Relaxed structures from a DFT study of C on O's site next to C on O's site in ZrO2 (P21/c); at a 4-fold site of O and a 3-fold site of O

They can include metastable forms, forms that only their symmetry keeps from distorting, and reference structures, such as a clean host or a free molecule. Many lattices were held, and may come from another functional. Learned potentials proposed many of the starting structures, and made any amorphous part.

A supercell with the defect (2 C, 46 O and 24 Zr atoms, charge -2), relaxed in r2SCAN:
72
Lattice="-6.0151 5.2249 5.2704 -6.0151 -5.2249 5.2704 3.43 0 10.5114" pbc="T T T"
O -3.54 0.904 3.495
Zr -1.82 -0.186 3.775
Zr -4.645 -2.824 4.167
O -2.937 -1.751 4.484
O -1.112 1.288 5.141
O -5.734 -1.333 5.406
O -0.645 -1.267 5.409
O -3.931 -3.551 6.058
O -3.971 1.735 6.1
Zr -2.271 2.845 6.341
Zr -2.191 -2.456 6.392
Zr -7.409 2.769 6.638
Zr -5.087 0.174 6.813
Zr 0.002 0.234 6.756
O -3.343 -0.905 7.095
O -6.73 -3.919 7.755
O -1.581 1.35 7.762
O -6.618 1.262 7.876
O -6.207 -1.393 8.023
O -0.979 -1.344 8.016
O -6.209 3.878 8.123
O -4.397 -4.371 8.705
O -9.471 0.898 8.675
O 0.713 0.876 8.698
Zr 2.544 -0.025 8.848
O -4.311 0.849 8.754
Zr -7.805 -0.256 9.011
Zr -2.565 -0.236 9
Zr -5.523 -2.858 9.416
Zr -5.5 2.376 9.465
O -9.061 -1.712 9.717
O -3.788 -1.749 9.678
O -3.782 3.474 9.706
O -7.104 1.251 10.414
O -1.979 1.295 10.419
O -6.674 -1.277 10.632
O -1.429 -1.22 10.633
O -4.796 -3.445 11.345
O 0.357 1.754 11.33
O -4.818 1.79 11.408
Zr -3.001 -2.379 11.559
Zr -3.067 2.877 11.643
Zr -11.246 0.111 11.978
Zr -5.986 0.195 12.058
Zr -0.823 0.265 12.095
O -4.235 4.46 12.22
O -9.471 -0.903 12.343
O -4.229 -0.87 12.294
O 0.833 -0.885 12.443
O -2.318 -3.813 12.975
O -7.577 1.284 12.984
O -2.439 1.346 13.041
O -1.854 3.934 13.147
O -7.096 -1.352 13.243
O -1.918 -1.327 13.27
O -5.244 0.79 13.986
Zr -8.636 -0.153 14.243
Zr -3.483 -0.26 14.263
Zr -6.452 -2.81 14.678
Zr -1.481 2.442 14.709
Zr -5.986 2.555 14.731
O -4.673 -1.772 14.944
C -4.012 3.337 15.03
O -2.83 -3.851 15.609
O -2.812 1.075 15.745
O -8.007 1.264 15.659
C -2.832 3.921 15.785
O -7.477 -1.26 15.852
O -5.729 1.819 16.633
Zr -3.904 -2.41 16.876
Zr -6.836 0.215 17.247
O -5.057 -0.83 17.544

A supercell with the defect (2 C, 46 O and 24 Zr atoms, charge -2), relaxed in HSE06:
72
Lattice="-6.0151 5.2249 5.2704 -6.0151 -5.2249 5.2704 3.43 0 10.5114" pbc="T T T"
O -3.523 0.925 3.466
Zr -1.823 -0.187 3.773
Zr -4.644 -2.824 4.173
O -2.956 -1.724 4.507
O -1.1 1.288 5.133
O -5.748 -1.34 5.418
O -0.659 -1.266 5.419
O -3.918 -3.571 6.034
O -3.953 1.71 6.075
Zr -2.277 2.847 6.34
Zr -2.193 -2.453 6.389
Zr -7.413 2.774 6.642
Zr -5.083 0.176 6.808
Zr 0.006 0.236 6.759
O -3.357 -0.93 7.119
O -6.718 -3.921 7.748
O -1.568 1.346 7.755
O -6.61 1.261 7.861
O -6.223 -1.391 8.033
O -0.989 -1.342 8.026
O -6.224 3.878 8.133
O -4.384 -4.346 8.683
O -9.46 0.923 8.654
O -4.299 0.871 8.725
O 0.732 0.904 8.676
Zr 2.547 -0.031 8.855
Zr -7.815 -0.256 9.009
Zr -2.569 -0.237 8.997
Zr -5.519 -2.857 9.419
Zr -5.495 2.371 9.462
O -9.073 -1.688 9.742
O -3.801 -1.726 9.703
O -3.798 3.497 9.728
O -7.092 1.258 10.401
O -1.967 1.296 10.408
O -6.69 -1.275 10.641
O -1.442 -1.221 10.642
O -4.786 -3.467 11.322
O 0.368 1.734 11.308
O -4.802 1.763 11.377
Zr -3.006 -2.38 11.558
Zr -3.072 2.882 11.639
Zr -11.241 0.117 11.984
Zr -5.988 0.198 12.056
Zr -0.819 0.269 12.096
O -4.247 -0.896 12.317
O -4.255 4.431 12.251
O -9.489 -0.93 12.368
O 0.82 -0.903 12.461
O -2.316 -3.814 12.976
O -7.582 1.271 12.963
O -2.426 1.352 13.03
O -1.871 3.943 13.152
O -7.107 -1.351 13.253
O -1.93 -1.323 13.278
O -5.232 0.818 13.956
Zr -8.639 -0.153 14.242
Zr -3.49 -0.261 14.256
Zr -6.447 -2.81 14.68
Zr -1.48 2.443 14.708
Zr -5.964 2.565 14.738
O -4.687 -1.744 14.971
C -4.011 3.342 15.048
O -2.82 -3.852 15.608
O -2.787 1.066 15.722
O -8.007 1.257 15.663
C -2.826 3.918 15.796
O -7.488 -1.264 15.861
O -5.711 1.793 16.611
Zr -3.909 -2.406 16.878
Zr -6.84 0.218 17.252
O -5.078 -0.855 17.573

A supercell with the defect (2 C, 46 O and 24 Zr atoms, charge -2), relaxed in PBEsol:
72
Lattice="-6.0151 5.2249 5.2704 -6.0151 -5.2249 5.2704 3.43 0 10.5114" pbc="T T T"
O -3.536 0.914 3.486
Zr -1.82 -0.191 3.774
Zr -4.645 -2.832 4.17
O -2.945 -1.742 4.493
O -1.11 1.288 5.14
O -5.737 -1.332 5.406
O -0.649 -1.266 5.41
O -3.926 -3.557 6.052
O -3.966 1.731 6.09
Zr -2.27 2.854 6.341
Zr -2.188 -2.45 6.391
Zr -7.406 2.771 6.643
Zr -5.085 0.181 6.812
Zr -0.004 0.241 6.756
O -3.349 -0.913 7.103
O -6.728 -3.921 7.754
O -1.579 1.352 7.762
O -6.615 1.261 7.874
O -6.21 -1.395 8.024
O -0.983 -1.343 8.018
O -6.21 3.88 8.126
O -4.39 -4.365 8.695
O -9.464 0.905 8.666
O -4.302 0.859 8.74
O 0.721 0.884 8.69
Zr 2.547 -0.027 8.841
Zr -7.806 -0.266 9.009
Zr -2.563 -0.242 9.001
Zr -5.524 -2.866 9.415
Zr -5.5 2.369 9.463
O -9.069 -1.704 9.726
O -3.796 -1.74 9.686
O -3.788 3.482 9.714
O -7.1 1.252 10.411
O -1.977 1.292 10.419
O -6.678 -1.277 10.634
O -1.431 -1.222 10.634
O -4.79 -3.456 11.335
O 0.362 1.748 11.322
O -4.809 1.779 11.394
Zr -3.002 -2.373 11.558
Zr -3.067 2.884 11.645
Zr -11.247 0.115 11.98
Zr -5.989 0.202 12.056
Zr -0.824 0.271 12.096
O -4.248 4.45 12.23
O -4.238 -0.881 12.304
O -9.476 -0.909 12.353
O 0.828 -0.891 12.448
O -2.317 -3.814 12.974
O -7.575 1.283 12.981
O -2.437 1.347 13.04
O -1.858 3.938 13.15
O -7.097 -1.35 13.246
O -1.92 -1.329 13.27
O -5.229 0.808 13.97
Zr -8.631 -0.16 14.244
Zr -3.48 -0.269 14.261
Zr -6.455 -2.817 14.68
Zr -1.487 2.436 14.71
Zr -5.984 2.55 14.733
O -4.681 -1.762 14.954
C -3.997 3.329 15.035
O -2.83 -3.852 15.608
O -2.81 1.075 15.742
O -8.003 1.263 15.66
C -2.84 3.931 15.788
O -7.48 -1.262 15.855
O -5.721 1.816 16.628
Zr -3.901 -2.405 16.876
Zr -6.839 0.22 17.248
O -5.066 -0.84 17.555

A supercell with the defect (2 C, 46 O and 24 Zr atoms, charge -2), relaxed in RPBE:
72
Lattice="-6.0151 5.2249 5.2704 -6.0151 -5.2249 5.2704 3.43 0 10.5114" pbc="T T T"
O -3.559 0.876 3.527
Zr -1.822 -0.187 3.77
Zr -4.645 -2.829 4.166
O -2.914 -1.787 4.448
O -1.127 1.286 5.147
O -5.72 -1.329 5.398
O -0.633 -1.263 5.398
O -3.947 -3.526 6.086
O -3.999 1.77 6.135
Zr -2.272 2.849 6.339
Zr -2.189 -2.457 6.391
Zr -7.396 2.77 6.63
Zr -5.088 0.176 6.817
Zr -0.004 0.234 6.754
O -3.322 -0.874 7.061
O -6.74 -3.916 7.76
O -1.592 1.355 7.768
O -6.628 1.266 7.886
O -6.196 -1.398 8.018
O -0.968 -1.352 8.007
O -6.19 3.876 8.11
O -4.414 -4.4 8.737
O 0.687 0.831 8.737
O -9.49 0.869 8.698
Zr 2.538 -0.023 8.848
O -4.326 0.819 8.785
Zr -7.805 -0.263 9.011
Zr -2.558 -0.238 9
Zr -5.525 -2.862 9.419
Zr -5.501 2.374 9.467
O -3.77 -1.777 9.648
O -9.052 -1.736 9.694
O -3.765 3.447 9.682
O -7.116 1.245 10.422
O -1.991 1.291 10.427
O -6.662 -1.276 10.626
O -1.412 -1.218 10.624
O -4.812 -3.419 11.377
O -4.835 1.816 11.435
O 0.341 1.785 11.358
Zr -2.997 -2.375 11.556
Zr -3.066 2.878 11.647
Zr -11.252 0.107 11.973
Zr -5.99 0.197 12.057
Zr -0.824 0.268 12.095
O -4.224 4.482 12.197
O -9.454 -0.873 12.316
O -4.213 -0.84 12.266
O 0.852 -0.858 12.411
O -2.329 -3.809 12.978
O -7.584 1.292 12.996
O -2.451 1.346 13.046
O -1.841 3.932 13.144
O -7.085 -1.355 13.237
O -1.906 -1.331 13.262
O -5.256 0.774 14.012
Zr -8.634 -0.153 14.246
Zr -3.479 -0.262 14.263
Zr -6.456 -2.812 14.678
Zr -1.496 2.446 14.713
Zr -5.973 2.559 14.726
O -4.655 -1.802 14.911
C -3.987 3.318 15.01
O -2.841 -3.859 15.616
O -8.014 1.264 15.663
O -7.466 -1.256 15.847
O -2.835 1.074 15.761
C -2.822 3.926 15.778
O -5.739 1.848 16.65
Zr -3.9 -2.407 16.877
Zr -6.836 0.221 17.244
O -5.039 -0.804 17.516
